Relaxed crystal structures

Ta9VO25 (I-4), relaxed in HSE06:
{"group": "I-4", "cell": {"a": 15.724, "c": 3.824}, "sites": [["Ta", "2a", 0, 0, 0], ["Ta", "8g", 0.103, 0.2201, 0.9975], ["Ta", "8g", 0.1187, 0.6769, 0.9982], ["V", "2c", 0, 0.5, 0.25], ["O", "2b", 0, 0, 0.5], ["O", "8g", 0.0119, 0.7219, 0.995], ["O", "8g", 0.0522, 0.1157, -0.0004], ["O", "8g", 0.0576, 0.4291, 0.4854], ["O", "8g", 0.1128, 0.2527, 0.4965], ["O", "8g", 0.148, 0.6588, 0.5037], ["O", "8g", 0.1764, 0.7838, 0.0079]]}

Ag5Ta3F20 (Cmm2), relaxed in HSE06:
{"group": "Cmm2", "cell": {"a": 7.167, "b": 6.762, "c": 18.463}, "sites": [["Ag", "2b", 0, 0.5, 0], ["Ag", "4c", 0.25, 0.25, 0.3237], ["Ag", "4c", 0.25, 0.25, 0.6874], ["Ta", "2a", 0, 0, 0.1435], ["Ta", "2a", 0, 0, 0.5066], ["Ta", "2a", 0, 0, 0.8717], ["F", "2b", 0, 0.5, 0.3274], ["F", "2b", 0, 0.5, 0.6893], ["F", "4d", 0.2629, 0, 0.1426], ["F", "4e", 0, 0.2014, 0.0718], ["F", "4e", 0, 0.1883, 0.2217], ["F", "4e", 0, 0.277, 0.5077], ["F", "4d", 0.1822, 0, 0.4307], ["F", "4d", 0.1823, 0, 0.5831], ["F", "4e", 0, 0.279, 0.8748], ["F", "4d", 0.1783, 0, 0.7939], ["F", "4d", 0.191, 0, 0.9428]]}

TlTa3O8F2 (Cmmm), relaxed in HSE06:
{"group": "Cmmm", "cell": {"a": 7.52, "b": 13.001, "c": 3.961}, "sites": [["Tl", "2a", 0, 0, 0], ["Ta", "2b", 0.5, 0, 0], ["Ta", "4e", 0.25, 0.25, 0], ["O", "2d", 0, 0, 0.5], ["O", "2c", 0.5, 0, 0.5], ["F", "4f", 0.25, 0.25, 0.5], ["O", "4i", 0, 0.212, 0], ["O", "8p", 0.3103, 0.1073, 0]]}

GeTa8TeO25 (I-4), relaxed in HSE06:
{"group": "I-4", "cell": {"a": 15.626, "c": 3.814}, "sites": [["Te", "2a", 0, 0, 0], ["Ta", "8g", 0.1046, 0.2186, 0.999], ["Ta", "8g", 0.117, 0.6726, 0.9932], ["Ge", "2c", 0, 0.5, 0.25], ["O", "2b", 0, 0, 0.5], ["O", "8g", 0.0123, 0.723, 0.9928], ["O", "8g", 0.0481, 0.1111, 0.0008], ["O", "8g", 0.0578, 0.4251, 0.4882], ["O", "8g", 0.1116, 0.249, 0.4975], ["O", "8g", 0.153, 0.6589, 0.5014], ["O", "8g", 0.174, 0.7854, 0.0095]]}

HgTa3O7F3 (Amm2), relaxed in HSE06:
{"group": "Amm2", "cell": {"a": 3.833, "b": 13.406, "c": 7.629}, "sites": [["Hg", "2a", 0, 0, 0], ["Ta", "2a", 0, 0, 0.4429], ["Ta", "4d", 0, 0.2467, 0.2233], ["O", "2b", 0.5, 0, 0.471], ["O", "4d", 0, 0.1029, 0.2715], ["O", "4d", 0, 0.2124, 0.9579], ["O", "4e", 0.5, 0.2424, 0.6999], ["F", "2b", 0.5, 0, 0.897], ["F", "4d", 0, 0.1023, 0.6434]]}

TlTaO3F2 (Cc), relaxed in HSE06:
{"group": "Cc", "cell": {"a": 13.53, "b": 5.09, "c": 5.706, "beta": 103.38}, "sites": [["Ta", "4a", 0.15, 0.258, 0.25], ["Tl", "4a", 0.8455, 0.7529, 0.7288], ["F", "4a", 0.013, 0.1132, 0.2348], ["O", "4a", 0.1177, 0.4748, 0.99], ["F", "4a", 0.9084, 0.591, 0.0715], ["O", "4a", 0.2908, 0.3899, 0.3628], ["O", "4a", 0.6951, 0.5351, 0.5878]]}

HfTa2TeO10 (I-4m2), relaxed in HSE06:
{"group": "I-4m2", "cell": {"a": 3.839, "c": 25.966}, "sites": [["Te", "2a", 0, 0, 0], ["Hf", "2d", 0, 0.5, 0.75], ["Ta", "4e", 0, 0, 0.1451], ["O", "4e", 0, 0, 0.0722], ["O", "4e", 0, 0, 0.2268], ["O", "4f", 0, 0.5, -0.0012], ["O", "4f", 0, 0.5, 0.1473], ["O", "4f", 0, 0.5, 0.8347]]}

HfTa6TeO20 (P-4m2), relaxed in HSE06:
{"group": "P-4m2", "cell": {"a": 3.842, "c": 25.989}, "sites": [["Te", "1a", 0, 0, 0], ["Hf", "1d", 0, 0, 0.5], ["Ta", "2e", 0, 0, 0.1447], ["Ta", "2g", 0, 0.5, 0.2487], ["Ta", "2g", 0, 0.5, 0.395], ["O", "2g", 0, 0.5, 0.0012], ["O", "2e", 0, 0, 0.0721], ["O", "2g", 0, 0.5, 0.1646], ["O", "2g", 0, 0.5, 0.8532], ["O", "2e", 0, 0, 0.2287], ["O", "2f", 0.5, 0.5, 0.2476], ["O", "2g", 0, 0.5, 0.3218], ["O", "2e", 0, 0, 0.415], ["O", "2f", 0.5, 0.5, 0.3967], ["O", "2g", 0, 0.5, 0.477]]}

BiTa3O10 (Pmm2), relaxed in r2SCANh:
{"group": "Pmm2", "cell": {"a": 3.872, "b": 3.871, "c": 13.233}, "sites": [["Bi", "1a", 0, 0, 0.155], ["Ta", "1b", 0, 0.5, 0.3716], ["Ta", "1b", 0, 0.5, 0.6586], ["Ta", "1a", 0, 0, 0.8604], ["O", "1a", 0, 0, -0.0001], ["O", "1c", 0.5, 0, 0.1325], ["O", "1b", 0, 0.5, 0.205], ["O", "1a", 0, 0, 0.3292], ["O", "1d", 0.5, 0.5, 0.3634], ["O", "1b", 0, 0.5, 0.5121], ["O", "1d", 0.5, 0.5, 0.6555], ["O", "1a", 0, 0, 0.6922], ["O", "1b", 0, 0.5, 0.8197], ["O", "1c", 0.5, 0, 0.8511]]}

HfTaSbTeO10 (Imm2), no spin, relaxed in HSE06:
{"group": "Imm2", "cell": {"a": 3.835, "b": 3.813, "c": 25.991}, "sites": [["Te", "2a", 0, 0, 0], ["Hf", "2b", 0, 0.5, 0.7492], ["Sb", "2a", 0, 0, 0.1445], ["Ta", "2a", 0, 0, 0.8551], ["O", "2a", 0, 0, 0.0713], ["O", "2a", 0, 0, 0.9272], ["O", "2a", 0, 0, 0.224], ["O", "2a", 0, 0, 0.7723], ["O", "2b", 0, 0.5, 0.9968], ["O", "2b", 0, 0.5, 0.499], ["O", "2b", 0, 0.5, 0.147], ["O", "2b", 0, 0.5, 0.3515], ["O", "2b", 0, 0.5, 0.8337], ["O", "2b", 0, 0.5, 0.6643]]}

HfTa7SbTeO25 (Amm2), relaxed in HSE06:
{"group": "Amm2", "cell": {"a": 3.824, "b": 3.845, "c": 65.087}, "sites": [["Te", "2a", 0, 0, -0.0003], ["Sb", "2a", 0, 0, 0.942], ["Hf", "2a", 0, 0, 0.4004], ["Ta", "2a", 0, 0, 0.0575], ["Ta", "2b", 0.5, 0, 0.0993], ["Ta", "2b", 0.5, 0, 0.1576], ["Ta", "2a", 0, 0, 0.1995], ["Ta", "2a", 0, 0, 0.2578], ["Ta", "2b", 0.5, 0, 0.2997], ["Ta", "2b", 0.5, 0, 0.3581], ["O", "2b", 0.5, 0, 0.0008], ["O", "2a", 0, 0, 0.4999], ["O", "2a", 0, 0, 0.0287], ["O", "2a", 0, 0, 0.5587], ["O", "2b", 0.5, 0, 0.0658], ["O", "2a", 0, 0, 0.0913], ["O", "2a", 0, 0, 0.1659], ["O", "2b", 0.5, 0, 0.5993], ["O", "2b", 0.5, 0, 0.6586], ["O", "2b", 0.5, 0, 0.1286], ["O", "2b", 0.5, 0, 0.1916], ["O", "2b", 0.5, 0, 0.2661], ["O", "2a", 0, 0, 0.6993], ["O", "2a", 0, 0, 0.7588], ["O", "2a", 0, 0, 0.2288], ["O", "2a", 0, 0, 0.2919], ["O", "2a", 0, 0, 0.3664], ["O", "2b", 0.5, 0, 0.7996], ["O", "2b", 0.5, 0, 0.8592], ["O", "2b", 0.5, 0, 0.3291], ["O", "2b", 0.5, 0, 0.3912], ["O", "2a", 0, 0, 0.9102], ["O", "2a", 0, 0, 0.4341], ["O", "2b", 0.5, 0, 0.9408], ["O", "2a", 0, 0, 0.9712]]}

AlTa8IO25 (I-4), relaxed in HSE06:
{"group": "I-4", "cell": {"a": 15.616, "c": 3.825}, "sites": [["I", "2a", 0, 0, 0], ["Ta", "8g", 0.1064, 0.2208, 0.9997], ["Ta", "8g", 0.1151, 0.6698, 0.9927], ["Al", "2c", 0, 0.5, 0.25], ["O", "2b", 0, 0, 0.5], ["O", "8g", 0.0119, 0.7241, 0.9897], ["O", "8g", 0.0416, 0.1098, 0.0013], ["O", "8g", 0.0597, 0.4253, 0.484], ["O", "8g", 0.1119, 0.2485, 0.4975], ["O", "8g", 0.1555, 0.6603, 0.5007], ["O", "8g", 0.1707, 0.7883, 0.0105]]}
